Relaxed structures from a DFT study of F at the coincidence interface of Rh(111) with Ti-terminated TiN(111)

They can include metastable forms and reference structures, such as a clean host or a free molecule. Learned potentials proposed many of the starting structures, and made any amorphous part.

A slab (FN39Rh96Ti52, net moment 9.7 μB), relaxed in r2SCAN with the first 42 atoms held:
188
Lattice="10.7495 0 0 -5.3747 9.3093 0 0 0 33.36" pbc="T T F"
N -0.822 3.368 12.535
N 2.042 4.051 12.544
N -2.903 5.515 12.544
N -0.008 6.21 12.513
N 2.861 6.926 12.535
N -2.062 8.337 12.535
N 0.837 9.066 12.544
N 9.095 0.505 12.559
N 1.25 1.18 12.559
N 4.157 1.887 12.59
N 7.029 2.67 12.59
N 4.915 4.766 12.59
N 5.756 7.637 12.559
Ti 10.742 0.004 13.714
Ti 2.906 0.68 13.732
Ti 5.868 1.401 13.734
Ti 8.7 2.19 13.732
Ti 0.792 2.842 13.739
Ti 3.639 3.526 13.734
Ti 6.594 4.394 13.734
Ti -1.244 5.057 13.727
Ti 1.609 5.716 13.727
Ti 4.495 6.453 13.732
Ti -3.324 7.202 13.739
Ti -0.388 7.858 13.727
Ti 2.509 8.586 13.739
Rh -0.04 1.537 15.825
Rh -0.008 6.21 15.833
Rh 4.056 8.519 15.825
Rh -4.039 8.576 15.825
Rh 8.003 1.464 15.874
Rh 2.625 1.646 15.874
Rh -1.332 3.81 15.857
Rh 1.386 3.95 15.861
Rh -2.662 6.133 15.861
Rh 5.472 6.212 15.874
Rh 2.733 6.264 15.857
Rh 1.253 8.548 15.861
Rh -1.425 8.557 15.857
Rh 5.28 1.582 15.988
Rh 6.731 3.795 15.988
Rh 4.089 3.945 15.988
F -0.008 6.21 5.255
Ti 10.741 0.005 6.499
Ti 2.893 0.709 6.511
Ti 5.779 1.425 6.511
Ti 8.68 2.165 6.511
Ti 0.825 2.845 6.513
Ti 3.703 3.592 6.511
Ti 6.617 4.306 6.511
Ti -1.257 5.008 6.49
Ti 1.658 5.73 6.49
Ti 4.526 6.449 6.511
Ti -3.339 7.172 6.513
Ti -0.425 7.894 6.491
Ti 2.489 8.615 6.513
N 4.538 0.254 7.642
N 7.435 0.968 7.638
N -0.422 1.674 7.639
N 2.48 2.387 7.637
N 5.367 3.107 7.63
N 8.252 3.816 7.642
N 0.406 4.539 7.613
N 3.31 5.252 7.642
N 6.186 5.968 7.638
N -1.662 6.687 7.613
N 1.232 7.405 7.613
N 4.128 8.121 7.638
N -3.73 8.837 7.639
Ti 9.089 0.487 8.847
Ti 1.236 1.195 8.847
Ti -0.839 3.351 8.843
Ti 2.06 4.063 8.842
Ti -2.902 5.494 8.842
Ti -0.008 6.211 8.829
Ti 2.884 6.92 8.843
Ti 5.776 7.642 8.847
Ti -2.068 8.36 8.843
Ti 0.819 9.075 8.842
Ti 4.131 1.912 8.851
Ti 7.021 2.635 8.85
Ti 4.95 4.776 8.85
N 10.742 0.004 10.099
N 2.89 0.715 10.099
N 5.785 1.441 10.107
N 8.677 2.159 10.1
N 0.825 2.868 10.094
N 3.714 3.579 10.107
N 6.601 4.303 10.107
N -1.248 5.018 10.086
N 1.645 5.733 10.087
N 4.533 6.449 10.099
N -3.319 7.161 10.094
N -0.421 7.881 10.087
N 2.47 8.603 10.094
Ti -0.41 1.681 11.343
Ti 0.413 4.54 11.35
Ti 4.116 8.127 11.343
Ti -3.729 8.823 11.343
Ti 4.551 0.238 11.36
Ti 7.446 0.97 11.36
Ti 2.476 2.376 11.36
Ti 5.367 3.108 11.388
Ti 8.26 3.836 11.36
Ti 3.289 5.248 11.36
Ti 6.179 5.977 11.36
Ti -1.665 6.681 11.35
Ti 1.228 7.411 11.35
Rh 1.329 0.796 18.114
Rh 6.672 0.759 18.148
Rh 9.39 0.765 18.114
Rh 0.009 3.123 18.119
Rh 2.682 3.154 18.148
Rh -1.328 5.418 18.137
Rh 6.751 5.411 18.149
Rh 1.34 5.463 18.137
Rh -2.689 7.741 18.119
Rh -0.032 7.752 18.137
Rh 2.659 7.769 18.119
Rh 5.386 7.762 18.114
Rh 3.984 0.775 18.155
Rh 5.368 3.108 18.191
Rh 8.081 3.075 18.154
Rh 4.04 5.473 18.155
Rh 2.666 0 20.32
Rh 5.35 0.003 20.332
Rh 8.053 0.007 20.318
Rh 10.743 0.005 20.309
Rh -1.338 2.321 20.32
Rh 1.341 2.333 20.318
Rh 4.016 2.336 20.34
Rh 6.713 2.323 20.34
Rh 8.067 4.644 20.332
Rh 0.004 4.656 20.323
Rh 2.689 4.676 20.331
Rh 5.376 4.665 20.34
Rh -1.357 6.979 20.323
Rh 1.335 6.997 20.323
Rh 4.029 7.002 20.32
Rh 6.712 6.983 20.318
Rh -0.002 1.554 22.526
Rh 2.679 1.553 22.529
Rh 5.369 1.554 22.532
Rh 8.063 1.553 22.529
Rh -1.343 3.881 22.524
Rh 1.34 3.884 22.523
Rh 4.026 3.886 22.532
Rh 6.717 3.883 22.532
Rh -2.691 6.21 22.523
Rh -0.004 6.211 22.52
Rh 2.683 6.216 22.524
Rh 5.371 6.216 22.529
Rh -4.038 8.537 22.526
Rh -1.352 8.536 22.524
Rh 1.339 8.538 22.523
Rh 4.028 8.541 22.526
Rh 1.337 0.779 24.71
Rh 4.023 0.78 24.706
Rh 6.712 0.78 24.705
Rh 9.401 0.78 24.71
Rh -0.004 3.107 24.705
Rh 2.68 3.108 24.705
Rh 5.369 3.108 24.707
Rh 8.058 3.107 24.706
Rh -1.349 5.434 24.703
Rh 1.338 5.437 24.703
Rh 4.025 5.437 24.706
Rh 6.712 5.436 24.706
Rh -2.695 7.761 24.706
Rh -0.008 7.762 24.703
Rh 2.68 7.765 24.705
Rh 5.368 7.764 24.71
Rh -0.002 0.005 26.864
Rh 2.686 0.003 26.862
Rh 5.372 0.004 26.859
Rh 8.059 0.006 26.862
Rh -1.344 2.333 26.861
Rh 1.344 2.332 26.862
Rh 4.03 2.331 26.861
Rh 6.717 2.333 26.861
Rh -2.689 4.659 26.859
Rh -0.001 4.66 26.858
Rh 2.685 4.66 26.859
Rh 5.372 4.659 26.861
Rh -1.346 6.985 26.858
Rh 1.341 6.987 26.858
Rh 4.028 6.987 26.862
Rh 6.715 6.985 26.862

A slab (FN39Rh96Ti52, net moment 9.8 μB), relaxed in r2SCAN with the first 42 atoms held:
188
Lattice="10.7495 0 0 -5.3747 9.3093 0 0 0 33.36" pbc="T T F"
N -0.822 3.368 12.535
N 2.042 4.051 12.544
N -2.903 5.515 12.544
N -0.008 6.21 12.513
N 2.861 6.926 12.535
N -2.062 8.337 12.535
N 0.837 9.066 12.544
N 9.095 0.505 12.559
N 1.25 1.18 12.559
N 4.157 1.887 12.59
N 7.029 2.67 12.59
N 4.915 4.766 12.59
N 5.756 7.637 12.559
Ti 10.742 0.004 13.714
Ti 2.906 0.68 13.732
Ti 5.868 1.401 13.734
Ti 8.7 2.19 13.732
Ti 0.792 2.842 13.739
Ti 3.639 3.526 13.734
Ti 6.594 4.394 13.734
Ti -1.244 5.057 13.727
Ti 1.609 5.716 13.727
Ti 4.495 6.453 13.732
Ti -3.324 7.202 13.739
Ti -0.388 7.858 13.727
Ti 2.509 8.586 13.739
Rh -0.04 1.537 15.825
Rh -0.008 6.21 15.833
Rh 4.056 8.519 15.825
Rh -4.039 8.576 15.825
Rh 8.003 1.464 15.874
Rh 2.625 1.646 15.874
Rh -1.332 3.81 15.857
Rh 1.386 3.95 15.861
Rh -2.662 6.133 15.861
Rh 5.472 6.212 15.874
Rh 2.733 6.264 15.857
Rh 1.253 8.548 15.861
Rh -1.425 8.557 15.857
Rh 5.28 1.582 15.988
Rh 6.731 3.795 15.988
Rh 4.089 3.945 15.988
F 4.126 8.12 5.168
Ti 2.87 0.712 6.506
Ti 5.795 1.428 6.51
Ti 8.671 2.162 6.514
Ti 0.812 2.846 6.507
Ti 3.714 3.602 6.51
Ti 6.591 4.318 6.512
Ti -1.249 5.015 6.504
Ti 1.64 5.727 6.513
Ti 4.53 6.483 6.474
Ti -3.308 7.162 6.513
Ti -0.401 7.887 6.507
Ti 2.507 8.59 6.473
Ti 5.341 9.289 6.47
N 4.541 0.246 7.628
N 7.438 0.959 7.631
N -0.422 1.668 7.629
N 2.477 2.388 7.627
N 5.365 3.107 7.63
N 8.254 3.827 7.631
N 0.406 4.532 7.626
N 3.301 5.259 7.631
N 6.185 5.976 7.631
N -1.658 6.69 7.627
N 1.24 7.408 7.628
N -3.734 8.833 7.628
N 4.125 8.121 7.695
Ti 9.084 0.496 8.848
Ti 1.233 1.193 8.838
Ti 4.13 1.913 8.847
Ti -0.839 3.351 8.842
Ti 2.055 4.053 8.842
Ti 4.949 4.779 8.847
Ti -2.902 5.498 8.842
Ti -0.009 6.207 8.837
Ti 2.879 6.915 8.849
Ti 5.79 7.64 8.848
Ti -2.067 8.359 8.842
Ti 0.827 9.078 8.839
Ti 7.018 2.639 8.851
N 10.741 0.004 10.096
N 2.889 0.716 10.096
N 5.783 1.44 10.104
N 8.675 2.16 10.099
N 0.825 2.864 10.092
N 3.715 3.581 10.104
N 6.601 4.302 10.105
N -1.249 5.017 10.089
N 1.646 5.73 10.089
N 4.534 6.449 10.098
N -3.319 7.162 10.094
N -0.42 7.883 10.087
N 2.472 8.604 10.093
Ti -0.409 1.68 11.344
Ti 4.117 8.126 11.341
Ti -3.728 8.826 11.344
Ti 4.55 0.238 11.36
Ti 7.445 0.971 11.361
Ti 2.478 2.375 11.359
Ti 5.366 3.107 11.386
Ti 8.26 3.835 11.36
Ti 0.414 4.54 11.351
Ti 3.29 5.248 11.362
Ti 6.176 5.975 11.361
Ti -1.666 6.682 11.351
Ti 1.227 7.412 11.352
Rh 1.329 0.795 18.114
Rh 6.672 0.758 18.148
Rh 9.39 0.765 18.114
Rh 0.009 3.122 18.119
Rh 2.682 3.153 18.147
Rh -1.328 5.418 18.137
Rh 6.751 5.411 18.148
Rh 1.34 5.462 18.137
Rh -2.689 7.74 18.119
Rh -0.032 7.751 18.137
Rh 2.659 7.768 18.119
Rh 5.386 7.762 18.114
Rh 3.984 0.774 18.155
Rh 5.368 3.107 18.191
Rh 8.081 3.075 18.154
Rh 4.04 5.473 18.155
Rh 5.35 0.002 20.332
Rh 8.052 0.006 20.318
Rh 10.743 0.004 20.309
Rh -1.338 2.32 20.32
Rh 1.341 2.332 20.318
Rh 4.016 2.334 20.34
Rh 6.713 2.321 20.34
Rh 8.067 4.643 20.332
Rh 0.004 4.655 20.323
Rh 2.689 4.675 20.331
Rh 5.376 4.663 20.34
Rh -1.357 6.978 20.323
Rh 1.335 6.996 20.323
Rh 4.028 7.001 20.32
Rh 6.712 6.982 20.318
Rh -2.709 9.308 20.32
Rh -0.002 1.552 22.526
Rh 2.679 1.552 22.529
Rh 5.369 1.552 22.532
Rh 8.063 1.552 22.528
Rh -1.343 3.88 22.524
Rh 1.34 3.882 22.523
Rh 4.026 3.884 22.532
Rh 6.717 3.881 22.532
Rh -2.691 6.208 22.523
Rh -0.004 6.209 22.52
Rh 2.683 6.214 22.524
Rh 5.371 6.215 22.529
Rh -4.038 8.536 22.526
Rh -1.352 8.534 22.524
Rh 1.339 8.537 22.523
Rh 4.028 8.539 22.526
Rh 1.336 0.778 24.71
Rh 4.023 0.778 24.706
Rh 6.712 0.778 24.705
Rh 9.401 0.779 24.709
Rh -0.004 3.106 24.705
Rh 2.68 3.106 24.705
Rh 5.369 3.106 24.707
Rh 8.058 3.105 24.706
Rh -1.349 5.432 24.703
Rh 1.338 5.435 24.703
Rh 4.024 5.436 24.706
Rh 6.712 5.434 24.705
Rh -2.696 7.759 24.705
Rh -0.008 7.76 24.703
Rh 2.68 7.763 24.705
Rh 5.368 7.762 24.709
Rh -0.002 0.003 26.864
Rh 2.686 0.001 26.862
Rh 5.372 0.002 26.859
Rh 8.059 0.005 26.861
Rh -1.344 2.331 26.861
Rh 1.344 2.33 26.862
Rh 4.03 2.329 26.861
Rh 6.717 2.331 26.86
Rh -2.689 4.657 26.859
Rh -0.001 4.658 26.858
Rh 2.685 4.658 26.859
Rh 5.372 4.657 26.861
Rh -1.346 6.984 26.858
Rh 1.341 6.986 26.858
Rh 4.028 6.986 26.862
Rh 6.715 6.983 26.861

A slab (FN39Rh96Ti52, net moment 9.8 μB), relaxed in r2SCAN with the first 42 atoms held:
188
Lattice="10.7495 0 0 -5.3747 9.3093 0 0 0 33.36" pbc="T T F"
N -0.822 3.368 12.535
N 2.042 4.051 12.544
N -2.903 5.515 12.544
N -0.008 6.21 12.513
N 2.861 6.926 12.535
N -2.062 8.337 12.535
N 0.837 9.066 12.544
N 9.095 0.505 12.559
N 1.25 1.18 12.559
N 4.157 1.887 12.59
N 7.029 2.67 12.59
N 4.915 4.766 12.59
N 5.756 7.637 12.559
Ti 10.742 0.004 13.714
Ti 2.906 0.68 13.732
Ti 5.868 1.401 13.734
Ti 8.7 2.19 13.732
Ti 0.792 2.842 13.739
Ti 3.639 3.526 13.734
Ti 6.594 4.394 13.734
Ti -1.244 5.057 13.727
Ti 1.609 5.716 13.727
Ti 4.495 6.453 13.732
Ti -3.324 7.202 13.739
Ti -0.388 7.858 13.727
Ti 2.509 8.586 13.739
Rh -0.04 1.537 15.825
Rh -0.008 6.21 15.833
Rh 4.056 8.519 15.825
Rh -4.039 8.576 15.825
Rh 8.003 1.464 15.874
Rh 2.625 1.646 15.874
Rh -1.332 3.81 15.857
Rh 1.386 3.95 15.861
Rh -2.662 6.133 15.861
Rh 5.472 6.212 15.874
Rh 2.733 6.264 15.857
Rh 1.253 8.548 15.861
Rh -1.425 8.557 15.857
Rh 5.28 1.582 15.988
Rh 6.731 3.795 15.988
Rh 4.089 3.945 15.988
F 1.23 7.403 5.169
Ti 2.902 0.712 6.506
Ti 5.778 1.447 6.518
Ti 8.665 2.131 6.508
Ti 0.821 2.887 6.505
Ti 3.698 3.602 6.512
Ti 6.607 4.3 6.509
Ti -1.257 5.01 6.513
Ti 1.638 5.769 6.473
Ti 4.549 6.447 6.514
Ti -3.294 7.169 6.506
Ti -0.388 7.874 6.473
Ti 2.447 8.573 6.473
Ti 5.351 9.305 6.502
N 4.544 0.241 7.631
N 7.433 0.955 7.632
N -0.418 1.675 7.623
N 2.473 2.389 7.627
N 5.362 3.111 7.633
N 8.26 3.817 7.631
N 0.408 4.543 7.628
N 3.295 5.26 7.632
N 6.197 5.973 7.63
N -1.656 6.69 7.629
N 4.121 8.12 7.628
N -3.728 8.837 7.624
N 1.233 7.406 7.695
Ti 9.088 0.481 8.837
Ti 1.235 1.196 8.837
Ti -0.841 3.343 8.842
Ti 2.057 4.061 8.839
Ti -2.907 5.493 8.843
Ti -0.015 6.201 8.844
Ti 2.899 6.922 8.849
Ti 5.784 7.641 8.841
Ti -2.069 8.361 8.839
Ti 0.819 9.089 8.85
Ti 4.128 1.92 8.851
Ti 7.017 2.637 8.851
Ti 4.955 4.777 8.851
N 10.742 0.004 10.093
N 2.89 0.716 10.096
N 5.781 1.442 10.107
N 8.677 2.156 10.097
N 0.825 2.866 10.091
N 3.713 3.582 10.105
N 6.603 4.301 10.106
N -1.249 5.015 10.089
N 1.647 5.733 10.089
N 4.536 6.45 10.099
N -3.319 7.163 10.092
N -0.421 7.882 10.089
N 2.472 8.604 10.093
Ti -0.41 1.681 11.343
Ti 4.118 8.128 11.344
Ti -3.73 8.826 11.342
Ti 4.55 0.237 11.362
Ti 7.449 0.971 11.36
Ti 2.477 2.374 11.359
Ti 5.367 3.106 11.386
Ti 8.261 3.837 11.36
Ti 0.414 4.538 11.353
Ti 3.288 5.247 11.361
Ti 6.176 5.977 11.359
Ti -1.666 6.683 11.352
Ti 1.228 7.41 11.351
Rh 1.329 0.795 18.114
Rh 6.672 0.759 18.148
Rh 9.39 0.765 18.114
Rh 0.009 3.123 18.118
Rh 2.682 3.153 18.148
Rh -1.328 5.418 18.137
Rh 6.751 5.411 18.148
Rh 1.34 5.462 18.137
Rh -2.689 7.74 18.119
Rh -0.032 7.752 18.137
Rh 2.659 7.769 18.119
Rh 5.386 7.762 18.114
Rh 3.984 0.775 18.155
Rh 5.368 3.107 18.191
Rh 8.081 3.075 18.154
Rh 4.04 5.473 18.155
Rh 2.665 0 20.32
Rh 5.35 0.003 20.331
Rh 8.052 0.006 20.318
Rh 10.743 0.004 20.309
Rh -1.338 2.321 20.32
Rh 1.341 2.333 20.318
Rh 4.016 2.335 20.34
Rh 6.713 2.322 20.34
Rh 8.067 4.643 20.332
Rh 0.004 4.656 20.323
Rh 2.689 4.676 20.331
Rh 5.376 4.664 20.34
Rh -1.357 6.979 20.323
Rh 1.335 6.997 20.323
Rh 4.028 7.002 20.32
Rh 6.712 6.982 20.318
Rh -0.002 1.553 22.526
Rh 2.679 1.553 22.529
Rh 5.369 1.554 22.532
Rh 8.063 1.553 22.528
Rh -1.344 3.881 22.524
Rh 1.34 3.884 22.523
Rh 4.026 3.885 22.532
Rh 6.717 3.882 22.532
Rh -2.691 6.21 22.523
Rh -0.004 6.21 22.519
Rh 2.683 6.215 22.524
Rh 5.371 6.216 22.529
Rh -4.038 8.537 22.526
Rh -1.352 8.536 22.524
Rh 1.339 8.538 22.523
Rh 4.028 8.541 22.526
Rh 1.336 0.779 24.71
Rh 4.023 0.779 24.706
Rh 6.712 0.779 24.705
Rh 9.401 0.78 24.709
Rh -0.004 3.107 24.705
Rh 2.68 3.107 24.705
Rh 5.368 3.108 24.707
Rh 8.058 3.106 24.705
Rh -1.349 5.433 24.703
Rh 1.338 5.436 24.703
Rh 4.024 5.437 24.706
Rh 6.712 5.435 24.705
Rh -2.696 7.761 24.705
Rh -0.008 7.761 24.703
Rh 2.68 7.764 24.705
Rh 5.367 7.763 24.709
Rh -0.002 0.004 26.864
Rh 2.685 0.002 26.862
Rh 5.372 0.004 26.859
Rh 8.059 0.006 26.862
Rh -1.344 2.333 26.861
Rh 1.344 2.331 26.862
Rh 4.029 2.33 26.861
Rh 6.717 2.332 26.861
Rh -2.689 4.659 26.859
Rh -0.001 4.659 26.858
Rh 2.685 4.659 26.859
Rh 5.372 4.659 26.861
Rh -1.346 6.985 26.858
Rh 1.341 6.987 26.858
Rh 4.027 6.987 26.862
Rh 6.715 6.985 26.861

A slab (FN39Rh96Ti52, net moment 8.6 μB), relaxed in r2SCAN with the first 42 atoms held:
188
Lattice="10.7495 0 0 -5.3747 9.3093 0 0 0 33.36" pbc="T T F"
N -0.822 3.368 12.535
N 2.042 4.051 12.544
N -2.903 5.515 12.544
N -0.008 6.21 12.513
N 2.861 6.926 12.535
N -2.062 8.337 12.535
N 0.837 9.066 12.544
N 9.095 0.505 12.559
N 1.25 1.18 12.559
N 4.157 1.887 12.59
N 7.029 2.67 12.59
N 4.915 4.766 12.59
N 5.756 7.637 12.559
Ti 10.742 0.004 13.714
Ti 2.906 0.68 13.732
Ti 5.868 1.401 13.734
Ti 8.7 2.19 13.732
Ti 0.792 2.842 13.739
Ti 3.639 3.526 13.734
Ti 6.594 4.394 13.734
Ti -1.244 5.057 13.727
Ti 1.609 5.716 13.727
Ti 4.495 6.453 13.732
Ti -3.324 7.202 13.739
Ti -0.388 7.858 13.727
Ti 2.509 8.586 13.739
Rh -0.04 1.537 15.825
Rh -0.008 6.21 15.833
Rh 4.056 8.519 15.825
Rh -4.039 8.576 15.825
Rh 8.003 1.464 15.874
Rh 2.625 1.646 15.874
Rh -1.332 3.81 15.857
Rh 1.386 3.95 15.861
Rh -2.662 6.133 15.861
Rh 5.472 6.212 15.874
Rh 2.733 6.264 15.857
Rh 1.253 8.548 15.861
Rh -1.425 8.557 15.857
Rh 5.28 1.582 15.988
Rh 6.731 3.795 15.988
Rh 4.089 3.945 15.988
Ti 10.741 0.005 6.5
Ti 2.886 0.722 6.504
Ti 5.779 1.438 6.508
Ti 8.673 2.153 6.504
Ti 0.819 2.868 6.503
Ti 3.713 3.585 6.508
Ti 6.606 4.3 6.508
Ti -1.249 5.016 6.503
Ti 1.647 5.734 6.503
Ti 4.54 6.449 6.504
Ti -3.317 7.165 6.503
Ti -0.423 7.883 6.503
Ti 2.472 8.599 6.503
N 4.54 0.244 7.633
N 7.434 0.962 7.633
N -0.42 1.676 7.63
N 2.475 2.39 7.633
N 5.367 3.107 7.637
N 8.26 3.824 7.633
N 0.407 4.538 7.63
N 3.3 5.255 7.633
N 6.191 5.971 7.633
N -1.664 6.688 7.63
N 1.233 7.406 7.63
N 4.125 8.121 7.63
N -3.729 8.835 7.63
Ti 9.088 0.485 8.842
Ti 1.235 1.196 8.842
Ti -0.837 3.348 8.843
Ti 2.059 4.058 8.843
Ti -2.905 5.497 8.843
Ti -0.008 6.211 8.838
Ti 2.886 6.925 8.843
Ti 5.778 7.642 8.842
Ti -2.073 8.36 8.843
Ti 0.823 9.077 8.843
Ti 4.13 1.913 8.851
Ti 7.02 2.633 8.851
Ti 4.951 4.776 8.851
N 10.742 0.004 10.096
N 2.889 0.716 10.098
N 5.783 1.44 10.106
N 8.677 2.158 10.098
N 0.825 2.866 10.093
N 3.715 3.581 10.106
N 6.603 4.301 10.106
N -1.249 5.017 10.088
N 1.647 5.733 10.089
N 4.534 6.449 10.098
N -3.321 7.162 10.093
N -0.421 7.882 10.089
N 2.472 8.604 10.093
Ti -0.411 1.68 11.343
Ti 4.117 8.126 11.343
Ti -3.729 8.825 11.343
Ti 4.551 0.237 11.36
Ti 7.446 0.971 11.36
Ti 2.477 2.375 11.36
Ti 5.367 3.108 11.387
Ti 8.26 3.836 11.36
Ti 0.413 4.54 11.351
Ti 3.289 5.249 11.361
Ti 6.177 5.977 11.359
Ti -1.665 6.681 11.351
Ti 1.229 7.411 11.352
Rh 1.329 0.795 18.114
Rh 6.672 0.759 18.148
Rh 9.39 0.765 18.115
Rh 0.009 3.124 18.118
Rh 2.682 3.153 18.149
Rh -1.327 5.418 18.136
Rh 6.75 5.411 18.149
Rh 1.339 5.462 18.136
Rh -2.689 7.741 18.119
Rh -0.032 7.753 18.138
Rh 2.659 7.769 18.119
Rh 5.385 7.762 18.113
Rh 3.984 0.775 18.154
Rh 5.368 3.107 18.19
Rh 8.08 3.075 18.155
Rh 4.04 5.473 18.154
Rh 2.667 0 20.323
Rh 5.349 0.004 20.332
Rh 8.051 0.007 20.32
Rh 10.743 0.004 20.309
Rh 1.343 2.331 20.319
Rh 4.017 2.335 20.341
Rh 6.713 2.322 20.341
Rh 9.409 2.318 20.321
Rh 8.064 4.643 20.333
Rh 0.004 4.656 20.305
Rh 2.692 4.674 20.332
Rh 5.376 4.663 20.343
Rh -1.358 6.982 20.324
Rh 1.335 7 20.324
Rh 4.028 7.002 20.32
Rh 6.711 6.983 20.318
Rh -0.002 1.557 22.525
Rh 2.674 1.558 22.532
Rh 5.368 1.554 22.525
Rh 8.067 1.558 22.531
Rh -1.338 3.884 22.518
Rh 1.334 3.888 22.517
Rh 4.019 3.887 22.535
Rh 6.723 3.884 22.535
Rh -2.689 6.208 22.523
Rh -0.005 6.204 22.514
Rh 2.68 6.214 22.524
Rh 5.37 6.216 22.527
Rh -4.038 8.537 22.524
Rh -1.35 8.53 22.527
Rh 1.336 8.533 22.526
Rh 4.028 8.541 22.524
Rh 1.336 0.778 24.706
Rh 4.023 0.779 24.692
Rh 6.712 0.78 24.691
Rh 9.401 0.779 24.705
Rh -0.004 3.108 24.697
Rh 2.703 3.094 24.748
Rh 5.369 3.107 24.694
Rh 8.036 3.094 24.746
Rh -1.348 5.433 24.694
Rh 1.337 5.436 24.694
Rh 4.025 5.438 24.701
Rh 6.711 5.437 24.702
Rh -2.697 7.76 24.701
Rh -0.008 7.787 24.745
Rh 2.681 7.765 24.701
Rh 5.368 7.763 24.707
Rh 5.371 4.689 26.85
Rh -0.003 0.006 26.863
Rh -1.332 2.333 26.861
Rh 1.33 2.333 26.86
Rh 3.996 2.351 26.877
Rh 6.749 2.351 26.873
Rh -2.682 4.669 26.858
Rh -0.001 4.659 26.85
Rh 2.677 4.671 26.858
Rh -1.352 6.973 26.856
Rh 1.346 6.976 26.858
Rh 4.026 6.987 26.86
Rh 6.716 6.985 26.861
Rh -2.715 9.297 26.85
Rh -0.003 9.276 26.872
Rh 2.709 9.301 26.85
F 5.364 1.559 28.435
